Relaxed structures: KGaGeO4

The Ga and Ge atoms of KGaGeO4 were arranged in different patterns on the sites that they share. All patterns used one cell of 21 atoms with 6 of these sites, and the atoms and the lattice relaxed.

KGaGeO4 (I-4), I-4 order with 100% unlike pairs, relaxed in r2SCAN (VASP):
{"group": "I-4", "cell": {"a": 5.499, "c": 7.456}, "sites": [["Ga", "2d", 0, 0.5, 0.75], ["Ge", "2b", 0, 0, 0.5], ["K", "2a", 0, 0, 0], ["O", "8g", 0.1238, 0.764, 0.6296]]}

KGaGeO4 (I-4), I-4 order with 100% unlike pairs, relaxed in PBEsol (VASP):
{"group": "I-4", "cell": {"a": 5.487, "c": 7.447}, "sites": [["Ga", "2d", 0, 0.5, 0.75], ["Ge", "2b", 0, 0, 0.5], ["K", "2a", 0, 0, 0], ["O", "8g", 0.1269, 0.7637, 0.6299]]}

KGaGeO4 (C2), relaxed in PBEsol (VASP):
{"group": "C2", "cell": {"a": 7.752, "b": 22.542, "c": 5.487, "beta": 134.88}, "sites": [["Ga", "2a", 0, 0.1658, 0], ["Ga", "2b", 0, 0.0834, 0.5], ["Ga", "2b", 0, 0.4177, 0.5], ["Ge", "2a", 0, 0.4993, 0], ["Ge", "2a", 0, 0.8341, 0], ["Ge", "2b", 0, 0.75, 0.5], ["K", "2a", 0, 0.0064, 0], ["K", "2a", 0, 0.3358, 0], ["K", "2a", 0, 0.6603, 0], ["O", "4c", 0.12, 0.7919, 0.8713], ["O", "4c", 0.1277, 0.4548, 0.8936], ["O", "4c", 0.1315, 0.1228, 0.8868], ["O", "4c", 0.2379, 0.5406, 0.3649], ["O", "4c", 0.2424, 0.8739, 0.3643], ["O", "4c", 0.2482, 0.2147, 0.3729]]}

KGaGeO4 (I-4), I-4 order with 33% unlike pairs, relaxed in r2SCAN (VASP):
{"group": "I-4", "cell": {"a": 5.521, "c": 22.659}, "sites": [["Ga", "2a", 0, 0, 0], ["Ga", "4f", 0, 0.5, 0.0831], ["Ge", "2d", 0, 0.5, 0.75], ["Ge", "4e", 0, 0, 0.3332], ["K", "2c", 0, 0.5, 0.25], ["K", "4f", 0, 0.5, 0.572], ["O", "8g", 0.1114, 0.2471, 0.7113], ["O", "8g", 0.1204, 0.2538, 0.3661], ["O", "8g", 0.1279, 0.2518, 0.0427]]}

KGaGeO4 (I-4), I-4 order with 33% unlike pairs, relaxed in PBEsol (VASP):
{"group": "I-4", "cell": {"a": 5.512, "c": 22.599}, "sites": [["Ga", "2c", 0, 0.5, 0.25], ["Ga", "4e", 0, 0, 0.3329], ["Ge", "2a", 0, 0, 0], ["Ge", "4f", 0, 0.5, 0.5835], ["K", "2b", 0, 0, 0.5], ["K", "4e", 0, 0, 0.1783], ["O", "8g", 0.1157, 0.7473, 0.9612], ["O", "8g", 0.1239, 0.7542, 0.6162], ["O", "8g", 0.1302, 0.7522, 0.2925]]}
